Relaxed structures: P63/mmc BN(0001) on Cmce Ba2PdF6(111)

14 cells of BN(0001) on 1 of Ba2PdF6(111), with [10-10] along [01-1]; the film is strained by +0.4% and +0.2% in the plane and +0.5% along its normal. The learned potential PET-MAD placed the film on the substrate, for up to three pairs of terminations. DFT then relaxed up to 6 Å on each side of the interface, with the rest of the substrate held and the rest of the film rigid, and the same atoms of each slab alone.

The interface (84 B, 20 Ba, 60 F, 84 N and 10 Pd atoms), relaxed in r2SCAN+rVV10:
258
Lattice="8.6838 0 0 2.1714 8.7971 0 0 0 56" pbc="T T F"
F 8.632 0.268 7.436
Ba 7.522 2.333 8.14
F 8.726 4.763 8.537
Ba 10.239 7.178 9.061
F 6.553 0.356 9.3
F 3.127 2.819 10.01
F 5.94 3.011 10.064
F 8.845 2.376 10.269
Pd 4.42 4.26 10.37
Pd 8.856 4.381 10.526
F 2.953 5.584 10.614
F 5.712 5.677 10.711
F 8.801 6.306 11.048
F 2.209 8.419 11.286
F 6.431 8.581 11.617
Ba 6.432 1.026 11.827
Ba 2.157 1.203 11.823
F 9.119 4.031 12.398
F 4.345 2.242 12.906
Ba 2.17 6.363 13.129
Ba 6.5 6.436 13.062
F 4.3 7.887 13.49
F 4.349 4.925 13.616
F 8.7 7.828 13.567
F 1.394 1.853 14.271
F 7.295 1.855 14.265
Pd 4.345 3.215 14.614
Pd 8.686 3.215 14.614
F 1.394 4.574 14.964
F 7.295 4.575 14.958
F 4.348 1.511 15.616
F 2.197 7.351 15.644
F 6.492 7.339 15.689
Ba 2.173 0.03 16.044
Ba 6.515 0.03 16.044
F 4.348 4.231 16.309
F 8.682 1.126 17.127
Ba 2.173 5.327 17.393
Ba 6.515 5.327 17.393
F 8.709 6.815 17.747
F 8.683 3.846 17.82
F 4.321 6.804 17.793
F 2.952 0.784 18.473
F 5.735 0.782 18.479
Pd 4.344 2.143 18.822
Pd 8.685 2.143 18.822
F 2.952 3.504 19.165
F 5.735 3.502 19.172
F 8.689 0.44 19.824
F 2.149 6.268 19.896
F 6.538 6.279 19.851
Ba 4.344 7.756 20.251
Ba 8.686 7.756 20.251
F 8.689 3.16 20.517
F 4.34 0.055 21.335
Ba 2.172 4.256 21.6
Ba 6.514 4.256 21.6
F 4.34 2.775 22.028
F 4.367 5.744 21.955
F 8.662 5.732 22
F 3.564 8.508 22.686
F 9.465 8.509 22.68
Pd 4.343 1.071 23.03
Pd 8.685 1.071 23.03
F 1.392 2.431 23.379
F 7.293 2.432 23.373
F 2.181 5.247 24.05
F 6.494 8.145 23.961
F 6.542 5.109 24.106
Ba 8.608 6.702 24.509
Ba 4.4 6.674 24.584
F 4.475 2.054 24.732
F 7.299 0.492 25.465
Ba 2.315 3.182 25.66
Ba 6.575 3.15 25.866
F 4.428 4.53 25.994
F 1.968 6.882 26.313
F 8.787 4.663 26.375
F 6.443 6.821 26.368
F 2.717 0.477 26.546
Pd 10.659 8.768 26.927
Pd 6.606 8.548 27.287
F 8.725 1.894 27.376
F 2.506 3.788 28.133
F 8.224 7.806 28.133
F 4.596 1.503 28.181
Ba 9.78 5.816 28.571
F 2.913 8.107 28.567
Ba 2.109 1.499 29.052
F 9.179 3.586 29.932
B 9.225 3.683 31.508
N 1.29 4.971 31.778
N 7.8 1.19 31.918
N 1.298 2.426 31.895
B 7.074 2.457 31.93
N 3.453 3.699 31.927
B 4.903 3.702 31.946
N 7.78 3.7 31.898
B 7.078 4.944 31.905
B 2.722 4.957 31.883
N 5.626 4.958 31.938
N 3.457 6.213 31.906
B 4.905 6.208 31.931
N 7.801 6.215 31.854
B 9.252 6.209 31.875
B 2.737 7.467 31.916
N 5.632 7.466 31.936
B 7.082 7.47 31.902
N 9.974 7.474 31.884
N 7.803 8.727 31.917
B 9.251 8.735 31.906
B 0.562 1.193 31.961
N 3.458 1.181 31.961
B 4.913 1.187 31.95
B 2.728 2.446 31.987
N 5.621 2.444 31.961
N 3.461 8.726 31.951
B 4.91 8.716 31.982
N 0.643 1.195 35.189
B 3.537 1.194 35.197
N 4.985 1.195 35.196
B 7.878 1.196 35.19
N 2.813 2.45 35.189
B 1.364 2.454 35.186
B 5.708 2.453 35.193
N 7.155 2.451 35.19
B 3.533 3.709 35.19
N 4.981 3.708 35.194
B 7.879 3.708 35.18
N 9.326 3.71 35.187
B 1.366 4.964 35.18
N 2.815 4.968 35.185
B 5.709 4.962 35.19
N 7.156 4.965 35.185
B 3.541 6.223 35.19
N 4.989 6.221 35.193
B 7.879 6.221 35.184
N 9.327 6.221 35.178
N 2.812 7.477 35.189
B 5.708 7.48 35.194
N 7.156 7.478 35.19
B 10.048 7.478 35.187
B 3.534 8.734 35.194
N 4.982 8.736 35.194
B 7.878 8.735 35.192
N 9.326 8.735 35.189
B 0.669 1.206 38.468
N 3.563 1.206 38.468
B 5.011 1.206 38.468
N 7.905 1.206 38.468
N 1.392 2.463 38.468
B 2.84 2.463 38.468
N 5.734 2.463 38.468
B 7.182 2.463 38.468
N 3.563 3.72 38.468
B 5.011 3.72 38.468
N 7.905 3.72 38.468
B 9.353 3.72 38.468
N 1.392 4.977 38.468
B 2.841 4.976 38.468
N 5.734 4.977 38.468
B 7.182 4.976 38.468
N 3.563 6.233 38.468
B 5.011 6.233 38.468
N 7.905 6.233 38.468
B 9.353 6.233 38.468
B 2.841 7.49 38.468
N 5.734 7.49 38.468
B 7.183 7.49 38.468
N 10.076 7.49 38.468
N 3.563 8.747 38.468
B 5.012 8.746 38.468
N 7.905 8.747 38.468
B 9.354 8.746 38.468
N 0.67 1.207 41.72
B 3.564 1.207 41.721
N 5.012 1.207 41.72
B 7.906 1.207 41.721
B 1.393 2.464 41.721
N 2.841 2.464 41.72
B 5.735 2.464 41.721
N 7.183 2.464 41.72
B 3.564 3.721 41.721
N 5.012 3.721 41.72
B 7.906 3.721 41.721
N 9.354 3.721 41.72
B 1.393 4.978 41.721
N 2.841 4.977 41.72
B 5.735 4.978 41.721
N 7.183 4.977 41.72
B 3.564 6.234 41.721
N 5.013 6.234 41.72
B 7.906 6.234 41.721
N 9.354 6.234 41.72
N 2.842 7.491 41.72
B 5.735 7.491 41.721
N 7.184 7.491 41.72
B 10.077 7.491 41.721
B 3.564 8.748 41.721
N 5.013 8.748 41.72
B 7.906 8.748 41.721
N 9.354 8.748 41.72
B 0.667 1.211 45.086
N 3.561 1.211 45.087
B 5.009 1.211 45.086
N 7.903 1.211 45.087
N 1.39 2.468 45.087
B 2.838 2.468 45.086
N 5.732 2.468 45.087
B 7.18 2.468 45.086
N 3.561 3.724 45.087
B 5.009 3.724 45.086
N 7.903 3.724 45.087
B 9.351 3.724 45.086
N 1.39 4.981 45.087
B 2.838 4.981 45.086
N 5.732 4.981 45.087
B 7.18 4.981 45.086
N 3.561 6.238 45.087
B 5.009 6.238 45.086
N 7.903 6.238 45.087
B 9.351 6.238 45.086
B 2.838 7.495 45.086
N 5.732 7.494 45.087
B 7.18 7.495 45.086
N 10.074 7.494 45.087
N 3.561 8.751 45.087
B 5.009 8.751 45.086
N 7.903 8.751 45.087
B 9.351 8.751 45.086
N 0.662 1.218 48.436
B 3.555 1.218 48.438
N 5.003 1.218 48.436
B 7.897 1.218 48.438
B 1.384 2.474 48.438
N 2.833 2.474 48.436
B 5.726 2.474 48.438
N 7.174 2.474 48.436
B 3.555 3.731 48.438
N 5.003 3.731 48.436
B 7.897 3.731 48.438
N 9.345 3.731 48.436
B 1.384 4.988 48.438
N 2.833 4.988 48.436
B 5.726 4.988 48.438
N 7.175 4.988 48.436
B 3.555 6.245 48.438
N 5.004 6.245 48.436
B 7.897 6.245 48.438
N 9.345 6.245 48.436
N 2.833 7.501 48.436
B 5.726 7.501 48.438
N 7.175 7.501 48.436
B 10.068 7.501 48.438
B 3.555 8.758 48.438
N 5.004 8.758 48.436
B 7.897 8.758 48.438
N 9.346 8.758 48.436

The strained slab of P63/mmc BN(0001) alone (84 B and 84 N atoms), relaxed in r2SCAN+rVV10:
168
Lattice="8.6838 0 0 2.1714 8.7971 0 0 0 30.24" pbc="T T F"
B 0.85 1.217 6.779
N 3.743 1.217 6.779
B 5.192 1.217 6.779
N 8.085 1.216 6.779
N 1.572 2.474 6.779
B 3.021 2.474 6.778
N 5.914 2.474 6.779
B 7.363 2.473 6.779
N 3.743 3.731 6.779
B 5.191 3.73 6.779
N 8.085 3.73 6.779
B 9.534 3.731 6.778
N 1.572 4.988 6.779
B 3.02 4.987 6.779
N 5.914 4.987 6.779
B 7.362 4.986 6.779
N 3.743 6.244 6.779
B 5.191 6.244 6.779
N 8.085 6.243 6.779
B 9.533 6.244 6.779
B 3.02 7.501 6.779
N 5.914 7.5 6.779
B 7.362 7.5 6.779
N 10.255 7.5 6.779
N 3.743 8.757 6.779
B 5.191 8.757 6.778
N 8.085 8.757 6.779
B 9.534 8.757 6.779
N 0.838 1.222 10.119
B 3.733 1.223 10.12
N 5.181 1.222 10.119
B 8.074 1.222 10.12
B 1.561 2.479 10.119
N 3.009 2.479 10.119
B 5.904 2.479 10.119
N 7.352 2.478 10.119
B 3.732 3.736 10.12
N 5.181 3.736 10.119
B 8.074 3.735 10.119
N 9.523 3.736 10.119
B 1.562 4.993 10.119
N 3.01 4.992 10.119
B 5.904 4.993 10.119
N 7.352 4.992 10.119
B 3.732 6.249 10.119
N 5.181 6.249 10.119
B 8.074 6.249 10.12
N 9.523 6.25 10.119
N 3.01 7.506 10.12
B 5.904 7.506 10.119
N 7.352 7.506 10.119
B 10.246 7.506 10.12
B 3.732 8.763 10.118
N 5.181 8.763 10.119
B 8.075 8.763 10.119
N 9.523 8.763 10.119
B 0.837 1.226 13.493
N 3.731 1.227 13.493
B 5.179 1.226 13.493
N 8.073 1.227 13.493
N 1.56 2.483 13.493
B 3.008 2.483 13.493
N 5.902 2.483 13.493
B 7.35 2.483 13.493
N 3.731 3.74 13.493
B 5.179 3.74 13.493
N 8.073 3.74 13.493
B 9.521 3.74 13.493
N 1.56 4.997 13.493
B 3.008 4.997 13.493
N 5.902 4.997 13.493
B 7.35 4.997 13.493
N 3.731 6.253 13.493
B 5.179 6.253 13.493
N 8.073 6.253 13.493
B 9.521 6.253 13.493
B 3.008 7.51 13.493
N 5.902 7.51 13.493
B 7.35 7.51 13.493
N 10.244 7.51 13.493
N 3.731 8.767 13.493
B 5.179 8.767 13.493
N 8.073 8.767 13.493
B 9.521 8.767 13.493
N 0.838 1.227 16.745
B 3.732 1.228 16.745
N 5.18 1.227 16.745
B 8.074 1.228 16.745
B 1.561 2.484 16.745
N 3.009 2.484 16.745
B 5.903 2.484 16.745
N 7.351 2.484 16.745
B 3.732 3.741 16.745
N 5.18 3.741 16.745
B 8.074 3.741 16.745
N 9.522 3.741 16.745
B 1.561 4.998 16.745
N 3.009 4.998 16.745
B 5.903 4.998 16.745
N 7.351 4.998 16.745
B 3.732 6.254 16.745
N 5.18 6.254 16.745
B 8.074 6.254 16.745
N 9.522 6.254 16.745
N 3.009 7.511 16.745
B 5.903 7.511 16.745
N 7.351 7.511 16.745
B 10.245 7.511 16.745
B 3.732 8.768 16.745
N 5.18 8.768 16.745
B 8.074 8.768 16.745
N 9.522 8.768 16.745
B 0.835 1.231 20.11
N 3.729 1.231 20.112
B 5.177 1.231 20.11
N 8.071 1.231 20.112
N 1.558 2.488 20.112
B 3.006 2.488 20.11
N 5.9 2.488 20.112
B 7.348 2.488 20.11
N 3.729 3.744 20.112
B 5.177 3.744 20.11
N 8.071 3.744 20.112
B 9.519 3.744 20.11
N 1.558 5.001 20.112
B 3.006 5.001 20.11
N 5.9 5.001 20.112
B 7.348 5.001 20.11
N 3.729 6.258 20.112
B 5.177 6.258 20.11
N 8.071 6.258 20.112
B 9.519 6.258 20.11
B 3.006 7.515 20.11
N 5.9 7.515 20.112
B 7.348 7.515 20.11
N 10.242 7.515 20.112
N 3.729 8.771 20.112
B 5.177 8.771 20.11
N 8.071 8.771 20.112
B 9.519 8.771 20.11
N 0.829 1.238 23.461
B 3.723 1.238 23.462
N 5.171 1.238 23.461
B 8.065 1.238 23.462
B 1.552 2.495 23.462
N 3 2.495 23.461
B 5.894 2.495 23.462
N 7.342 2.495 23.461
B 3.723 3.751 23.462
N 5.171 3.751 23.461
B 8.065 3.751 23.462
N 9.513 3.751 23.461
B 1.552 5.008 23.462
N 3 5.008 23.461
B 5.894 5.008 23.462
N 7.342 5.008 23.461
B 3.723 6.265 23.462
N 5.171 6.265 23.461
B 8.065 6.265 23.462
N 9.513 6.265 23.461
N 3.001 7.522 23.461
B 5.894 7.521 23.462
N 7.342 7.522 23.461
B 10.236 7.521 23.462
B 3.723 8.778 23.462
N 5.171 8.778 23.461
B 8.065 8.778 23.462
N 9.513 8.778 23.461
